Relaxed structures from a DFT study of the aqueous cleavage of the Si-N bond of SiH(OH)2-NHSiH3 (a cluster model of silicon nitride) by water (helped by H3PO4); 3 further explicit waters

They can include metastable forms and fragments. Learned potentials proposed many of the starting structures.

The reactants' complex (18 H, 1 N, 10 O, 1 P and 2 Si atoms, singlet), relaxed in B3LYP-D4 in a continuum of water:
32
pbc="F F F"
O 1.106 2.375 1.589
Si 1.636 1.993 0.089
O 0.459 1.89 -1.044
N 2.46 0.456 0.228
Si 3.268 -0.059 1.706
O -1.614 -3.113 -2.905
O -1.035 -1.382 1.586
P -0.787 -1.413 0.043
O 0.748 -1.643 -0.223
O -1.472 -2.734 -0.396
O -1.276 -0.173 -0.651
O -1.705 -0.448 -3.379
O -1.028 1.017 2.566
O -2.808 1.686 0.693
H 0.353 1.877 1.998
H 2.535 3.074 -0.346
H -0.198 1.156 -0.962
H 1.345 -0.841 -0.06
H 4.172 0.984 2.252
H 4.056 -1.269 1.378
H 2.242 -0.382 2.722
H -1.61 -2.172 -3.228
H -0.809 -3.518 -3.265
H -1.007 -0.463 2.025
H 3.006 0.23 -0.611
H -1.504 -2.923 -1.416
H -0.947 -0.071 -3.853
H -1.538 -0.248 -2.43
H -1.287 1.13 3.493
H -1.764 1.396 2.008
H -2.655 2.55 0.281
H -2.344 1.039 0.111

The products' complex (18 H, 1 N, 10 O, 1 P and 2 Si atoms, singlet), relaxed in B3LYP-D4 in a continuum of water:
32
pbc="F F F"
O -1.419 2.234 -2.444
Si 0.091 2.532 -1.932
O 0.201 2.99 -0.363
N 0.068 -1.494 -1.471
Si 1.495 -2.41 -0.782
O -0.56 -2.961 3.288
O -1.61 -0.781 0.597
P -0.786 0.116 1.497
O -0.961 -0.342 3.012
O 0.734 -0.193 1.118
O -1.061 1.592 1.445
O -2.999 0.379 -1.399
O 2.382 1.869 1.012
O 0.96 1.134 -2.178
H -2.002 1.533 -2.027
H 0.65 3.627 -2.74
H -0.323 2.477 0.331
H 0.351 -0.561 -1.847
H 1.831 -3.414 -1.813
H 1.038 -3.055 0.46
H 2.593 -1.45 -0.596
H 1.373 0.581 1.167
H -0.006 -3.178 4.056
H -0.408 -2.001 -2.228
H -0.816 -1.324 3.149
H 1.763 2.474 0.547
H 1.873 1.11 -1.85
H -3.807 0.779 -1.043
H -0.037 -3.245 2.521
H 2.585 2.306 1.853
H -2.545 -0.035 -0.619
H -0.648 -1.288 -0.722

An intermediate (18 H, 1 N, 10 O, 1 P and 2 Si atoms, singlet), relaxed in B3LYP-D4 in a continuum of water:
32
pbc="F F F"
O -0.293 1.58 0.457
Si -1.031 0.282 1.389
O -1.427 -0.731 0.139
N -1.789 -1.2 2.63
Si -1.442 -0.99 4.376
O 1.235 2.001 -4.603
O 1.765 1.061 -0.93
P 1.572 -0.165 -1.891
O 2.365 0.153 -3.201
O 2.391 -1.371 -1.322
O 0.118 -0.459 -2.106
O -1.156 1.648 -3.338
O 1.774 -2.167 1.057
O 0.413 -0.03 2.2
H 2.123 -1.691 -0.388
H -2.084 1.135 1.98
H 0.32 1.986 -4.214
H -1.425 -2.099 2.291
H -2.525 -1.629 5.158
H -1.408 0.459 4.662
H -0.149 -1.638 4.666
H 1.956 0.9 -3.772
H -0.914 2.128 -0.046
H 0.928 1.309 -0.373
H 1.587 2.882 -4.402
H 1.273 -1.453 1.521
H -0.814 0.846 -2.876
H -1.87 1.33 -3.911
H 1.17 -2.926 1.031
H -2.799 -1.237 2.448
H 1.094 0.651 2.081
H -0.956 -0.565 -0.711

An intermediate (18 H, 1 N, 10 O, 1 P and 2 Si atoms, singlet), relaxed in B3LYP-D4 in a continuum of water:
32
pbc="F F F"
O -0.071 1.746 0.118
Si -0.846 0.657 1.451
O -0.604 -0.754 0.623
N -1.649 -0.423 2.9
Si -2.794 -1.74 2.411
O 1.655 1.858 -4.014
O 2.225 0.876 -0.473
P 2.146 -0.33 -1.389
O 2.952 -0.072 -2.73
O 2.977 -1.545 -0.794
O 0.721 -0.76 -1.689
O -0.668 1.4 -2.473
O 1.587 -2.427 1.304
O -2.29 1.463 1.333
H 2.531 -1.923 0.024
H 0.202 1.128 2.37
H 0.785 1.839 -3.554
H -2.101 0.226 3.557
H -3.697 -1.978 3.559
H -1.986 -2.939 2.127
H -3.561 -1.284 1.238
H 2.536 0.674 -3.265
H -0.492 1.756 -0.788
H 0.909 1.464 -0.082
H 2.018 2.739 -3.831
H 1.971 -2.158 2.153
H -0.281 0.5 -2.304
H -1.544 1.256 -2.862
H 0.77 -1.887 1.212
H -0.874 -0.835 3.436
H -2.339 2.207 0.716
H -0.192 -0.733 -0.285
